Relaxed point defects in CuP15 (P21/c)

Each is one defect in a periodic cell, named by the atoms that it adds and removes. Nearby atoms may have rearranged, and its site needn't be the most stable one. Unless it was free, the lattice is the bulk crystal's, which may come from another functional.

One interstitial P atom (Cu4P61, charge -2, atomic moments summing to 0.5 μB), loosely relaxed in r2SCAN:
65
Lattice="9.6933 0 0.0223 0 10.7336 0 -3.0637 0 13.4607" pbc="T T T"
P 2.386 8.303 0.25
P 5.291 8.465 0.252
P 8.641 8.953 0.356
P 0.47 7.472 0.873
P 7.077 7.495 0.941
P 3.682 6.736 1.161
Cu 0.967 0.893 1.743
P 2.633 9.971 1.719
P 4.96 10.123 1.676
P 8.571 10.562 1.809
P 1.865 5.318 1.925
P 0.498 7.673 3.094
P -0.647 3.894 3.202
P 2.786 3.899 3.164
P 7.068 7.805 3.229
P 5.706 3.307 3.284
P 3.833 7.315 3.296
P 1.076 2.522 3.419
P 2.276 8.835 3.594
P 5.274 8.974 3.583
P 8.68 9.282 3.565
P 7.578 2.295 3.709
P 4.406 1.64 3.791
P -0.501 5.114 4.993
Cu 7.157 6.242 5.003
P 5.492 4.603 5.073
P 3.224 4.771 5.206
P 1.064 2.054 5.645
P 7.6 2.012 5.929
P 4.393 1.553 5.961
P -0.496 3.466 6.396
P 2.817 3.022 6.512
P 5.828 3.055 6.657
P 0.984 7.69 6.982
P 3.967 7.764 7.041
P 7.271 7.315 7.071
P -0.808 8.727 7.663
P 5.744 8.771 7.793
P 2.439 9.135 7.797
P 1.271 6.046 8.446
P 3.627 6.001 8.384
Cu -0.472 4.488 8.46
P 7.241 5.7 8.514
P -2.183 1.542 9.905
P 1.258 1.723 9.907
P 4.232 1.856 9.902
P -0.795 8.439 9.89
P 5.697 8.345 10.036
P 2.476 8.713 10.064
P -0.516 2.962 10.193
P 2.686 3.372 10.182
P 5.975 3.091 10.333
P -2.339 6.901 10.288
P 3.929 7.085 10.312
P 0.937 7.187 10.324
P -2.063 0.354 11.702
Cu 5.642 9.909 11.742
P 1.55 0.636 11.83
P 3.9 0.706 11.772
P -0.569 3.412 12.428
P 2.719 3.775 12.448
P 5.978 3.384 12.56
P -2.115 1.967 13.146
P 4.187 2.341 13.248
P 1.197 2.389 13.195

Cu in place of one P atom (Cu5P59, charge +2), loosely relaxed in r2SCAN:
64
Lattice="9.6933 0 0.0223 0 10.7336 0 -3.0637 0 13.4607" pbc="T T T"
P 5.242 8.363 0.295
P 0.021 8.619 0.266
Cu 8.609 10.613 0.368
P 4.406 6.629 1.362
P 6.597 7.02 1.383
P 2.666 10.265 1.512
P 4.95 10.101 1.64
Cu 0.975 1.088 1.867
P 0.228 8.011 2.427
P 8.471 0.394 2.479
P 5.961 3.355 3.07
P -0.439 3.868 3.141
P 2.098 8.934 3.137
P 3.042 3.694 3.22
P 3.727 7.439 3.333
P 4.356 1.931 3.442
P 6.843 7.884 3.435
P 1.253 2.531 3.539
P 7.797 2.208 3.641
P 5.065 9.129 3.668
P 8.585 9.289 3.702
P -0.544 5.077 4.913
P 5.672 4.572 4.967
Cu 7.162 6.285 5.063
P 3.371 4.696 5.156
P 4.443 1.504 5.701
P 1.157 2.028 5.723
P 7.761 1.89 5.883
P -0.429 3.454 6.374
P 2.986 2.939 6.486
P 5.934 2.939 6.455
P 0.935 7.605 7.041
P 3.897 7.652 7.09
P 7.236 7.166 7.167
P -0.874 8.61 7.722
P 5.694 8.622 7.837
P 2.391 9.046 7.851
P 3.555 5.889 8.431
Cu -0.468 4.373 8.469
P 1.221 5.963 8.511
P 7.203 5.526 8.589
P -1.91 1.19 9.915
P 1.392 1.543 9.914
P 4.342 1.49 9.911
P -0.872 8.306 9.943
P 5.643 8.126 10.047
P 2.881 3.145 10.054
P 2.429 8.61 10.112
P 6.164 2.646 10.175
P -0.393 2.782 10.158
P 7.318 6.723 10.386
P 3.845 6.944 10.365
P 0.884 7.092 10.397
Cu 5.578 9.742 11.602
P -2.163 0.18 11.925
P 1.628 0.598 11.924
P 3.926 0.611 11.92
P 2.831 3.78 12.251
P -0.468 3.335 12.376
P 6.11 3.281 12.373
P -1.023 9.224 13.058
P -2.042 1.984 13.211
P 1.348 2.431 13.161
P 4.293 2.402 13.191

Cu in place of one P atom (Cu5P59, charge -2), loosely relaxed in r2SCAN:
64
Lattice="9.6933 0 0.0223 0 10.7336 0 -3.0637 0 13.4607" pbc="T T T"
P 5.462 8.483 0.313
P 2.418 8.581 0.325
P 8.762 8.837 0.469
P 3.956 7.042 0.932
P 0.626 7.426 1.043
P 7.182 7.472 1.205
Cu 1.048 0.967 1.725
P 5.024 10.174 1.726
P 2.754 10.149 1.839
P 8.755 10.521 1.844
P 5.766 3.762 3.118
P 2.748 3.861 3.128
P -0.661 4.036 3.143
P 4.193 7.094 3.105
P 0.384 7.557 3.217
P 4.216 2.243 3.33
Cu 2.394 8.41 3.293
P 0.99 2.579 3.383
P 7.115 8.051 3.417
P 7.488 2.49 3.51
P 5.186 9.031 3.586
P 8.845 9.354 3.657
P 5.418 4.871 5.016
P -0.544 5.211 4.968
P 3.069 4.934 5.058
Cu 7.155 6.427 5.069
P 4.23 1.75 5.584
P 0.955 2.092 5.613
P 7.475 2.083 5.721
P -0.617 3.494 6.314
P 2.717 3.124 6.356
P 5.705 3.147 6.414
P 0.929 7.67 7.084
P 3.927 7.7 7.139
P 7.25 7.302 7.188
P -0.845 8.69 7.834
P 5.694 8.702 7.924
P 2.409 9.062 7.922
Cu -0.522 4.411 8.434
P 3.583 5.914 8.45
P 1.222 5.973 8.49
P 7.2 5.627 8.556
P -2.203 1.425 9.884
P 1.217 1.593 9.883
P 4.214 1.687 9.864
P -0.837 8.31 10.048
P -0.542 2.861 10.135
P 2.675 3.215 10.098
P 5.935 2.963 10.241
P 5.658 8.218 10.154
P 2.434 8.589 10.178
P 7.307 6.76 10.396
P 3.887 6.959 10.395
P 0.901 7.052 10.406
P -2.083 0.262 11.696
P 1.519 0.529 11.822
P 3.891 0.585 11.767
Cu 5.644 9.781 11.842
P -0.585 3.326 12.365
P 2.703 3.674 12.352
P 5.952 3.308 12.456
P -2.134 1.916 13.1
P 1.18 2.311 13.134
P 4.176 2.268 13.181

Cu in place of one P atom (Cu5P59, charge +3, atomic moments summing to 0.6 μB), loosely relaxed in r2SCAN:
64
Lattice="9.6933 0 0.0223 0 10.7336 0 -3.0637 0 13.4607" pbc="T T T"
P 5.218 8.349 0.292
P -0.013 8.882 0.313
Cu 8.403 0.067 0.411
P 4.37 6.621 1.361
P 6.563 6.998 1.388
P 2.672 10.292 1.512
P 4.95 10.09 1.639
Cu 0.925 1.092 1.843
P 0.203 8.053 2.38
P 8.454 0.404 2.562
P 5.921 3.333 3.064
P -0.477 3.872 3.137
P 2.083 8.942 3.125
P 3.017 3.682 3.212
P 3.695 7.435 3.333
P 6.803 7.86 3.44
P 4.32 1.91 3.455
P 1.217 2.537 3.534
P 7.763 2.217 3.673
P 5.036 9.125 3.677
P 8.56 9.247 3.721
P -0.562 5.082 4.911
P 5.641 4.563 4.96
P 3.342 4.696 5.145
Cu 7.141 6.271 5.079
P 4.41 1.503 5.715
P 1.129 2.025 5.72
P 7.738 1.898 5.908
P -0.444 3.462 6.378
P 2.951 2.945 6.485
P 5.901 2.943 6.459
P 0.98 7.577 7.045
P 3.95 7.634 7.108
P 7.261 7.162 7.185
P -0.829 8.594 7.712
P 2.435 9.027 7.845
P 5.732 8.63 7.858
Cu -0.439 4.372 8.482
P 3.605 5.878 8.462
P 1.265 5.951 8.53
P 7.228 5.524 8.616
P 4.365 1.467 9.848
P -1.884 1.159 9.877
P 1.41 1.507 9.886
P -0.825 8.313 9.936
P 2.9 3.109 10.024
P 6.188 2.619 10.126
P -0.37 2.751 10.145
P 5.688 8.126 10.078
P 2.47 8.612 10.109
P -2.322 6.733 10.383
P 3.883 6.946 10.392
P 0.925 7.097 10.407
Cu 5.611 9.696 11.723
P -2.137 0.213 11.901
P 1.643 0.565 11.899
P 3.935 0.576 11.851
P 2.854 3.736 12.238
P 6.128 3.29 12.313
P -0.432 3.327 12.358
P 4.338 2.371 13.142
P -1.021 9.274 13.056
P -2.031 2.01 13.186
P 1.368 2.395 13.151

Cu in place of one P atom (Cu5P59, charge +1, atomic moments summing to 0.5 μB), loosely relaxed in r2SCAN:
64
Lattice="9.6933 0 0.0223 0 10.7336 0 -3.0637 0 13.4607" pbc="T T T"
P 0.152 8.529 0.215
P 5.328 8.408 0.304
Cu 8.653 10.484 0.438
P 4.476 6.667 1.341
P 6.662 7.024 1.37
P 2.719 10.264 1.54
P 5.022 10.137 1.653
Cu 1.026 1.058 1.89
P 0.386 7.83 2.346
P 8.616 0.241 2.545
P 5.811 3.697 3.146
P -0.62 3.939 3.101
P 2.176 8.873 3.13
P 2.841 3.884 3.231
P 4.246 2.194 3.342
P 3.86 7.455 3.337
P 6.931 7.849 3.424
P 7.557 2.348 3.518
P 1.099 2.624 3.474
P 8.769 9.111 3.667
P 5.195 9.154 3.663
P -0.599 5.116 4.916
P 5.47 4.716 5.083
Cu 7.122 6.307 5.101
P 3.155 4.798 5.219
P 4.284 1.6 5.572
P 1.003 2.04 5.636
P 7.579 1.975 5.735
P -0.563 3.459 6.329
P 2.806 2.957 6.443
P 5.77 2.969 6.437
P 0.959 7.598 7.058
P 3.93 7.661 7.116
P 7.251 7.188 7.189
P -0.843 8.601 7.761
P 5.717 8.63 7.893
P 2.413 9.027 7.898
P 3.585 5.874 8.426
Cu -0.476 4.357 8.457
P 1.241 5.931 8.503
P 7.215 5.527 8.591
P -1.887 1.17 9.911
P 4.37 1.441 9.928
P 1.422 1.514 9.906
P -0.839 8.263 9.975
P -0.364 2.755 10.144
P 2.922 3.102 10.068
P 5.669 8.102 10.09
P 6.181 2.611 10.211
P 2.453 8.558 10.152
P -2.355 6.688 10.382
P 3.88 6.898 10.378
P 0.91 7.033 10.406
Cu 5.647 9.706 11.655
P -2.086 0.14 11.911
P 1.659 0.567 11.916
P 3.964 0.554 11.941
P 2.882 3.731 12.267
P 6.133 3.239 12.415
P -0.447 3.296 12.367
P 1.372 2.402 13.144
P -0.926 9.234 13.065
P -2.011 1.931 13.214
P 4.327 2.33 13.22

Cu in place of one P atom (Cu5P59, charge -1, atomic moments summing to 0.6 μB), relaxed in r2SCAN:
64
Lattice="9.6933 0 0.0223 0 10.7336 0 -3.0637 0 13.4607" pbc="T T T"
P 5.491 8.444 0.332
P 2.469 8.571 0.297
P 8.779 8.84 0.468
P 3.962 7.06 1.016
P 0.663 7.41 0.966
P 7.215 7.438 1.21
Cu 1.043 0.989 1.715
P 2.822 10.213 1.744
P 5.104 10.202 1.672
P 8.802 10.473 1.895
P 5.737 3.779 3.135
P 2.722 3.871 3.144
P -0.683 4.023 3.149
P 0.377 7.38 3.14
P 4.061 7.323 3.237
Cu 2.207 8.591 3.163
P 4.192 2.253 3.325
P 0.973 2.579 3.39
P 7.123 7.982 3.423
P 7.455 2.487 3.489
P 5.268 9.127 3.58
P -0.782 9.249 3.64
P -0.564 5.167 4.993
P 5.394 4.839 5.057
P 3.046 4.902 5.097
Cu 7.142 6.374 5.093
P 4.203 1.723 5.572
P 0.933 2.076 5.612
P 7.455 2.067 5.701
P -0.641 3.463 6.337
P 2.697 3.088 6.376
P 5.682 3.099 6.427
P 0.928 7.688 7.092
P 3.918 7.727 7.144
P 7.24 7.31 7.197
P -0.852 8.696 7.841
P 5.687 8.714 7.939
P 2.4 9.074 7.955
Cu -0.533 4.423 8.444
P 3.579 5.926 8.437
P 1.217 5.976 8.481
P 7.181 5.626 8.553
P -2.177 1.408 9.871
P 1.237 1.593 9.883
P 4.227 1.685 9.859
P -0.528 2.856 10.135
P 2.692 3.22 10.089
P -0.846 8.284 10.05
P 5.963 2.945 10.232
P 5.654 8.214 10.163
P 2.428 8.562 10.2
P 7.293 6.746 10.403
P 3.891 6.94 10.399
P 0.893 7.025 10.413
P -2.068 0.255 11.693
P 1.546 0.548 11.828
P 3.909 0.606 11.774
Cu 5.643 9.8 11.841
P 2.723 3.712 12.339
P -0.57 3.345 12.36
P 5.975 3.336 12.441
P -2.125 1.927 13.074
P 1.205 2.345 13.122
P 4.197 2.307 13.166

P in place of one Cu atom (Cu3P61, charge +2), loosely relaxed in r2SCAN:
64
Lattice="9.6933 0 0.0223 0 10.7336 0 -3.0637 0 13.4607" pbc="T T T"
P 2.828 8.068 0.232
P 5.76 8.045 0.343
P 9.051 8.797 0.39
P 0.933 7.393 1.079
P 7.61 7.339 1.224
P 4.248 6.799 1.345
P 3.208 9.972 1.263
P 5.453 9.969 1.366
P 0.993 1.063 1.759
P 8.757 10.524 1.791
P 5.59 3.67 3.028
P 2.652 3.8 2.974
P 8.784 4.136 3.124
P 4.062 2.115 3.282
P 0.753 2.743 3.336
P 1.026 7.98 3.25
P 7.444 7.981 3.407
P 2.754 9.311 3.354
P 7.352 2.471 3.47
P 4.212 7.693 3.482
P 5.7 9.29 3.468
P -0.587 9.42 3.662
P 5.29 4.812 4.911
P 2.91 4.896 4.909
P -0.647 5.188 4.959
Cu 7.081 6.384 5.062
P 4.085 1.724 5.545
P 0.807 2.057 5.54
P 7.332 2.107 5.681
P 2.566 3.12 6.262
P -0.733 3.469 6.311
P 5.547 3.151 6.373
P 0.85 7.642 7.056
P 3.833 7.674 7.113
P 7.152 7.258 7.183
P -0.937 8.663 7.779
P 5.603 8.69 7.868
P 2.318 9.056 7.878
P 3.503 5.89 8.424
Cu -0.601 4.388 8.456
P 7.094 5.572 8.542
P 1.145 5.95 8.466
P 4.184 1.712 9.95
P -2.209 1.419 10.007
P 1.196 1.617 9.974
P -0.929 8.284 9.991
P 5.582 8.199 10.094
P 2.349 8.579 10.133
P 2.647 3.245 10.198
P -0.565 2.881 10.256
P 5.924 2.956 10.366
P 7.22 6.74 10.368
P 0.822 7.037 10.373
P 3.807 6.953 10.363
P -2.07 0.188 11.776
P 3.866 0.597 11.838
Cu 5.609 9.775 11.785
P 1.52 0.53 11.901
P -0.585 3.361 12.514
P 2.665 3.708 12.46
P 5.869 3.36 12.581
P -2.219 1.91 13.079
P 1.173 2.308 13.237
P 4.12 2.27 13.275

P in place of one Cu atom (Cu3P61, charge +4), loosely relaxed in r2SCAN:
64
Lattice="9.6933 0 0.0223 0 10.7336 0 -3.0637 0 13.4607" pbc="T T T"
P 2.472 8.358 0.221
P 5.477 8.506 0.307
P 8.868 8.781 0.301
P 0.701 7.371 1.027
P 4.01 7.087 1.126
P 7.246 7.53 1.102
P 1.136 0.857 1.56
P 5.123 10.282 1.648
P 2.797 9.991 1.682
P 8.85 10.497 1.696
P 5.675 3.528 3.111
P 2.726 3.767 3.138
P 8.866 3.886 3.134
P 0.709 7.8 3.261
P 7.225 8.043 3.336
P 4.015 7.601 3.405
P 4.093 2.055 3.474
P 7.401 2.285 3.601
P 0.917 2.67 3.63
P 5.435 9.27 3.631
P -0.755 9.411 3.62
P 2.428 9.074 3.673
P -0.615 5.091 4.893
P 5.4 4.738 4.96
P 3.051 4.881 5.036
Cu 7.125 6.376 4.982
P 4.161 1.697 5.747
P 7.424 2.045 5.839
P 0.914 2.068 5.813
P -0.684 3.481 6.4
P 5.655 3.135 6.495
P 2.697 3.154 6.461
P 0.892 7.627 6.976
P 3.866 7.674 7.029
P 7.188 7.259 7.093
P -0.9 8.658 7.658
P 2.353 9.082 7.746
P 5.639 8.695 7.769
P 3.519 5.921 8.392
Cu -0.542 4.452 8.457
P 7.119 5.579 8.479
P 1.191 6.003 8.453
P -2.154 1.457 9.867
P 1.288 1.689 9.863
P 4.249 1.79 9.885
P -0.915 8.308 9.88
P 5.614 8.188 9.989
P 2.394 8.662 10.011
P -0.502 2.895 10.203
P 2.721 3.322 10.222
P 7.258 6.754 10.306
P 3.815 7.007 10.316
P 0.863 7.14 10.337
P 6.003 2.985 10.394
P -1.99 0.059 11.529
P 1.572 0.502 11.729
P 3.908 0.576 11.714
Cu 5.631 9.749 11.677
P -0.528 3.271 12.465
P 2.737 3.668 12.506
P 5.969 3.229 12.641
P -2.098 1.706 12.89
P 1.231 2.211 13.158
P 4.166 2.159 13.247

P in place of one Cu atom (Cu3P61, charge -2), loosely relaxed in r2SCAN:
64
Lattice="9.6933 0 0.0223 0 10.7336 0 -3.0637 0 13.4607" pbc="T T T"
P 8.556 8.313 0.24
P 2.297 8.41 0.245
P 5.416 7.965 0.27
P 0.603 7.296 1.022
P 7.085 6.867 1.218
P 3.693 6.953 1.181
P 5.362 9.858 1.264
P 8.269 10.177 1.333
P 2.441 10.23 1.533
P 0.428 0.297 2.041
P 5.951 3.736 3.166
P -0.424 4.06 3.189
P 0.559 7.886 3.214
P 2.985 3.915 3.263
P 3.836 7.607 3.314
P 7.068 7.668 3.269
P 5.429 9.125 3.285
P 4.39 2.22 3.362
P 8.708 9.432 3.352
P 7.719 2.485 3.49
P 1.247 2.671 3.512
P 2.296 9.181 3.46
P -0.416 5.22 5.024
P 5.632 4.753 5.119
Cu 7.258 6.348 5.106
P 3.343 4.862 5.225
P 4.42 1.651 5.604
P 7.724 2.062 5.702
P 1.148 2.163 5.695
P -0.461 3.543 6.375
P 2.975 3.044 6.476
P 5.919 3.006 6.458
P 0.949 7.717 7.071
P 3.929 7.749 7.113
P 7.271 7.326 7.169
P -0.835 8.734 7.8
P 5.707 8.746 7.873
P 2.421 9.115 7.916
P 3.586 5.975 8.445
Cu -0.526 4.464 8.469
P 1.226 6.029 8.499
P 7.21 5.687 8.582
P -2.257 1.365 9.945
P 1.136 1.542 9.906
P 4.126 1.6 9.877
P 2.603 3.161 10.041
P -0.821 8.407 10.021
P -0.605 2.844 10.112
P 5.853 2.895 10.136
P 5.655 8.304 10.1
P 2.441 8.646 10.172
P 7.315 6.869 10.391
P 3.9 7.022 10.382
P 0.899 7.119 10.406
Cu 5.59 9.849 11.84
P -2.169 0.402 11.881
P 1.435 0.601 11.919
P 3.814 0.648 11.869
P -0.654 3.472 12.27
P 5.866 3.463 12.301
P 2.613 3.75 12.262
P -2.244 2.202 13.14
P 1.082 2.449 13.127
P 4.129 2.435 13.151

P in place of one Cu atom (Cu3P61, charge +1, atomic moments summing to 0.5 μB), relaxed in r2SCAN:
64
Lattice="9.6933 0 0.0223 0 10.7336 0 -3.0637 0 13.4607" pbc="T T T"
P 2.819 8.149 0.256
P 5.742 8.072 0.345
P 9.027 8.872 0.456
P 0.925 7.457 1.078
P 7.591 7.343 1.211
P 4.221 6.818 1.327
P 3.205 10.027 1.323
P 5.447 9.982 1.406
P 8.712 10.513 1.972
P 0.959 0.882 2.088
P 2.583 3.674 3.043
P 5.556 3.612 3.089
P 8.787 3.979 3.145
P 1.029 7.94 3.271
P 4.043 2.049 3.361
P 7.389 7.891 3.413
P 2.734 9.304 3.401
P 7.297 2.391 3.542
P 0.72 2.56 3.489
P 4.187 7.668 3.471
P 5.684 9.25 3.49
P -0.64 9.298 3.747
P 2.874 4.843 4.94
P -0.682 5.141 4.927
P 5.26 4.779 4.955
Cu 7.052 6.35 5.087
P 4.065 1.692 5.639
P 0.777 2.049 5.711
P 7.323 2.093 5.765
P 2.565 3.12 6.35
P 5.528 3.137 6.432
P -0.763 3.504 6.356
P 0.876 7.662 7.056
P 3.86 7.698 7.119
P 7.166 7.275 7.192
P -0.913 8.677 7.779
P 5.626 8.717 7.877
P 2.342 9.075 7.879
Cu -0.589 4.443 8.444
P 3.53 5.918 8.44
P 1.168 5.978 8.476
P 7.106 5.612 8.574
P 4.199 1.594 9.837
P -2.172 1.359 9.896
P 1.209 1.536 9.884
P 2.677 3.153 10.008
P -0.898 8.315 9.995
P -0.535 2.837 10.091
P 5.928 2.882 10.097
P 5.603 8.245 10.122
P 2.368 8.597 10.137
P 7.243 6.786 10.394
P 3.832 6.983 10.383
P 0.843 7.058 10.385
P -2.056 0.333 11.792
P 3.895 0.636 11.815
Cu 5.667 9.836 11.844
P 1.529 0.577 11.884
P 2.691 3.758 12.241
P -0.567 3.454 12.279
P 5.922 3.467 12.259
P -2.188 2.146 12.997
P 1.182 2.43 13.1
P 4.197 2.423 13.102

P in place of one Cu atom (Cu3P61, charge -1, atomic moments summing to 0.3 μB), loosely relaxed in r2SCAN:
64
Lattice="9.6933 0 0.0223 0 10.7336 0 -3.0637 0 13.4607" pbc="T T T"
P 5.542 8.273 0.307
P 8.516 8.555 0.321
P 2.28 8.944 0.372
P 0.657 7.609 1.005
P 7.123 6.994 1.129
P 3.695 7.389 1.054
P 5.756 10.052 1.604
P 8.021 10.273 1.628
P 2.576 10.475 2.016
P 0.664 0.725 2.446
P 5.961 3.648 3.122
P 3.007 3.713 3.118
P -0.43 3.898 3.132
P 0.569 7.91 3.217
P 4.449 2.08 3.345
P 3.85 7.639 3.294
P 7.13 7.631 3.358
P 7.716 2.344 3.497
P 1.198 2.428 3.601
P 5.505 9.055 3.563
P 8.594 9.312 3.565
P 2.312 9.16 3.717
P -0.368 5.071 4.95
P 5.63 4.671 5.056
P 3.303 4.759 5.061
Cu 7.317 6.219 5.109
P 4.419 1.589 5.593
P 7.728 1.969 5.694
P 1.153 2.009 5.769
P 2.984 3.02 6.429
P 5.92 2.951 6.435
P -0.446 3.436 6.368
P 0.927 7.669 7.058
P 3.917 7.672 7.087
P 7.273 7.273 7.156
P -0.849 8.705 7.781
P 5.691 8.693 7.832
P 2.418 9.071 7.864
Cu -0.525 4.434 8.424
P 3.569 5.913 8.437
P 1.207 5.989 8.489
P 7.199 5.631 8.561
P 1.097 1.504 9.834
P 4.089 1.593 9.781
P 7.39 1.354 9.873
P -0.642 2.81 10.035
P 5.811 2.898 10.013
P 2.551 3.14 9.954
P -0.844 8.356 10.003
P 5.645 8.263 10.066
P 2.437 8.626 10.113
P 7.297 6.814 10.376
P 3.884 6.994 10.359
P 0.894 7.097 10.391
P -2.238 0.414 11.803
P 1.412 0.577 11.841
P 3.789 0.657 11.775
Cu 5.53 9.834 11.789
P -0.686 3.446 12.193
P 5.815 3.497 12.169
P 2.56 3.746 12.171
P -2.309 2.235 13.016
P 4.101 2.458 13.045
P 1.052 2.422 13.051
